Relaxed structures from a DFT study of an ordered monolayer of the aminosilane C16H21NSi (O-H* + R-SiMe2(NMe2) → O-SiMe2R* + HNMe2, R = biphenyl-4-yl) on β-Si3N4(0001) with 6.0 OH and 6.0 NH per nm²; 2 molecules per nm², 1 per cell

They can include metastable forms, forms that only their symmetry keeps from distorting, and reference structures, such as a clean host or a free molecule. Many lattices were held, and may come from another functional. Learned potentials proposed many of the starting structures, and made any amorphous part.

A slab (14 C, 26 H, 20 N, 3 O and 16 Si atoms), relaxed in rev-vdW-DF2 with the first 20 atoms held:
79
Lattice="6.5791 3.7984 0 -6.5791 3.7984 0 0 0 42" pbc="T T F"
H 1.971 1.461 1
H 4.328 4.775 1
H 0.28 5.159 1
H -0.657 2.727 1.36
H -3.89 3.005 1.359
H -2.033 5.664 1.36
Si 1.52 2.207 2.197
N -0.203 2.392 2.197
N -4.406 2.779 2.197
N 2.193 3.798 2.197
Si 3.908 4.011 2.197
Si 1.152 5.177 2.197
N -1.97 6.225 2.197
N 1.97 1.372 3.649
Si -1.152 2.42 3.649
Si -3.908 3.586 3.649
N -2.193 3.798 3.649
N 4.406 4.818 3.649
N 0.203 5.205 3.649
Si -1.52 5.389 3.649
Si 1.509 2.203 5.113
N -0.219 2.402 5.106
N -4.395 2.793 5.116
N 2.193 3.796 5.137
Si 3.914 4.005 5.109
Si 1.155 5.187 5.119
N -1.962 6.211 5.108
N 1.931 1.371 6.579
Si -1.159 2.416 6.574
Si -3.915 3.6 6.594
N 4.4 4.815 6.562
N 0.223 5.22 6.59
Si -1.505 5.401 6.586
N -2.192 3.805 6.683
N -0.169 2.434 8
N -4.397 2.747 8.032
Si 3.893 4.034 8.039
N -2.022 6.272 7.958
Si 1.55 2.216 8.059
Si 1.137 5.174 8.074
N 2.192 3.812 8.203
H -0.48 3.183 8.632
H -3.599 2.634 8.676
H -2.122 5.698 8.795
H -1.265 1.448 9.189
H -4.741 4.198 9.277
O 4.39 4.918 9.349
O 2.007 1.366 9.392
O 0.136 5.149 9.364
H 4.64 2.996 10.9
H -2.623 5.146 10.874
Si -0.118 5.111 11.019
H -0.71 2.684 11.168
H 1.055 2.908 11.278
C -1.832 5.777 11.313
C 0.082 3.334 11.576
H 2.845 4.901 11.583
C 1.115 6.166 11.962
C 2.457 5.771 12.125
H -2.026 5.832 12.394
H 6.23 3.841 12.589
H 0.014 3.293 12.677
C -5.891 3.503 12.673
H -2.215 2.356 13.03
C -3.256 2.678 12.958
C -5.029 4.207 13.511
C -3.691 3.81 13.674
H 1.169 1.27 14.064
H 2.771 2.67 14.279
C -2.756 4.586 14.521
C 3.629 2.167 14.732
H -1.447 2.919 14.967
C -1.611 3.993 15.084
C 4.551 2.922 15.456
H 4.381 3.995 15.587
C -0.684 4.75 15.801
C -0.884 6.119 15.986
H 0.201 4.265 16.22
H -0.151 6.714 16.534

A slab (14 C, 26 H, 20 N, 3 O and 16 Si atoms), relaxed in rev-vdW-DF2 with the first 20 atoms held:
79
Lattice="6.5791 3.7984 0 -6.5791 3.7984 0 0 0 42" pbc="T T F"
H 1.971 1.461 1
H 4.328 4.775 1
H 0.28 5.159 1
H -0.657 2.727 1.36
H -3.89 3.005 1.359
H -2.033 5.664 1.36
Si 1.52 2.207 2.197
N -0.203 2.392 2.197
N -4.406 2.779 2.197
N 2.193 3.798 2.197
Si 3.908 4.011 2.197
Si 1.152 5.177 2.197
N -1.97 6.225 2.197
N 1.97 1.372 3.649
Si -1.152 2.42 3.649
Si -3.908 3.586 3.649
N -2.193 3.798 3.649
N 4.406 4.818 3.649
N 0.203 5.205 3.649
Si -1.52 5.389 3.649
Si 1.512 2.205 5.109
N -0.218 2.392 5.109
N -4.392 2.788 5.106
N 2.192 3.801 5.138
Si 3.915 4.004 5.12
Si 1.153 5.189 5.113
N -1.963 6.207 5.116
N 1.972 1.381 6.562
Si -1.147 2.4 6.588
Si -3.911 3.594 6.574
N 4.415 4.79 6.592
N 0.22 5.234 6.578
Si -1.506 5.384 6.592
N -2.19 3.791 6.684
Si 1.55 2.209 8.042
N -0.133 2.413 7.96
N -4.393 2.725 7.996
N -2 6.224 8.038
Si 3.92 4.023 8.077
Si 1.145 5.138 8.056
N 2.213 3.792 8.202
H -3.593 2.634 8.634
H -2.529 5.595 8.663
H -0.585 2.769 8.803
H -4.693 4.18 9.206
H -0.615 5.746 9.218
O 2.077 1.344 9.348
O 4.415 4.898 9.366
O 0.169 5.161 9.386
H 1.973 5.967 10.892
Si -2.246 1.358 11.021
H -3.451 3.543 10.978
H -0.427 3.082 11.068
H 0.25 1.446 11.239
C -3.665 2.525 11.345
C -0.599 2.09 11.521
H -0.529 6.553 11.671
C 4.056 3.569 11.983
C -1.493 6.427 12.176
H -3.829 2.606 12.429
H 2.016 4.046 12.544
H -0.584 2.213 12.618
C 2.844 3.341 12.658
C -1.669 5.315 12.997
H -0.857 4.591 13.083
C 2.67 2.239 13.492
C -2.881 5.099 13.682
H 1.72 2.12 14.019
H -5.237 3.854 14.291
C -3.08 3.898 14.528
C -4.368 3.367 14.74
H -0.98 3.608 14.974
C -1.99 3.208 15.09
C 2.026 5.987 15.462
H 1.015 5.592 15.593
C -2.174 2.024 15.804
C 3.122 5.302 15.989
H -1.308 1.504 16.222
H 2.98 4.369 16.537

A slab (14 C, 26 H, 20 N, 3 O and 16 Si atoms), relaxed in rev-vdW-DF2 with the first 20 atoms held:
79
Lattice="6.5791 3.7984 0 -6.5791 3.7984 0 0 0 42" pbc="T T F"
H 1.971 1.461 1
H 4.328 4.775 1
H 0.28 5.159 1
H -0.657 2.727 1.36
H -3.89 3.005 1.359
H -2.033 5.664 1.36
Si 1.52 2.207 2.197
N -0.203 2.392 2.197
N -4.406 2.779 2.197
N 2.193 3.798 2.197
Si 3.908 4.011 2.197
Si 1.152 5.177 2.197
N -1.97 6.225 2.197
N 1.97 1.372 3.649
Si -1.152 2.42 3.649
Si -3.908 3.586 3.649
N -2.193 3.798 3.649
N 4.406 4.818 3.649
N 0.203 5.205 3.649
Si -1.52 5.389 3.649
Si 1.512 2.205 5.108
N -0.219 2.393 5.11
N -4.391 2.788 5.107
N 2.192 3.8 5.135
Si 3.915 4.003 5.118
Si 1.153 5.189 5.113
N -1.963 6.208 5.116
N 1.969 1.38 6.562
Si -1.149 2.401 6.587
Si -3.912 3.595 6.578
N 4.413 4.792 6.59
N 0.22 5.236 6.578
Si -1.505 5.385 6.592
N -2.191 3.792 6.684
Si 1.545 2.211 8.038
N -0.139 2.408 7.964
N -4.395 2.731 8.004
N -2.002 6.226 8.033
Si 3.916 4.022 8.07
Si 1.143 5.143 8.057
N 2.208 3.794 8.188
H -3.591 2.638 8.64
H -2.516 5.59 8.662
H -0.6 2.749 8.809
H -4.718 4.197 9.237
H -0.582 5.78 9.266
O 2.072 1.359 9.354
O 4.398 4.892 9.372
O 0.175 5.156 9.391
H -1.459 3.532 10.943
H -3.243 3.561 11.001
Si 4.204 5.006 11.039
H 2.602 3.115 11.112
H 1.733 4.667 11.172
C -2.347 3.048 11.387
C 2.629 4.135 11.532
H 0.422 2.095 11.612
C 5.646 4.231 11.963
C 0.268 1.143 12.129
H -2.307 3.222 12.475
H -1.961 6.207 12.547
H 2.575 4.062 12.629
C -1.048 6.805 12.646
C -5.288 4.465 12.943
H -4.364 5.044 13.009
C -0.032 6.33 13.475
C -5.417 3.256 13.653
H -0.186 5.385 14.001
C -4.319 2.762 14.522
H 1.575 4.503 14.577
H -3.347 4.69 14.743
C 2.349 5.205 14.893
C -3.297 3.622 14.969
C 3.433 4.722 15.626
C -2.212 3.141 15.701
H 3.483 3.66 15.877
C -2.121 1.785 16.022
H -1.432 3.834 16.027
H -1.264 1.403 16.579
